Relaxed crystal structures

CaZrO3 (Pnma), relaxed in PBE0:
{"group": "Pnma", "cell": {"a": 5.756, "b": 8.004, "c": 5.576}, "sites": [["Ca", "4c", 0.0497, 0.25, 0.4868], ["Zr", "4a", 0, 0, 0], ["O", "4c", 0.4593, 0.25, 0.6057], ["O", "8d", 0.201, 0.5562, 0.6986]]}
